Relaxed crystal structures

Mn3PdN (Pm-3m), relaxed in PBE:
{"group": "Pm-3m", "cell": {"a": 3.919}, "sites": [["Mn", "3c", 0, 0.5, 0.5], ["Pd", "1a", 0, 0, 0], ["N", "1b", 0.5, 0.5, 0.5]]}
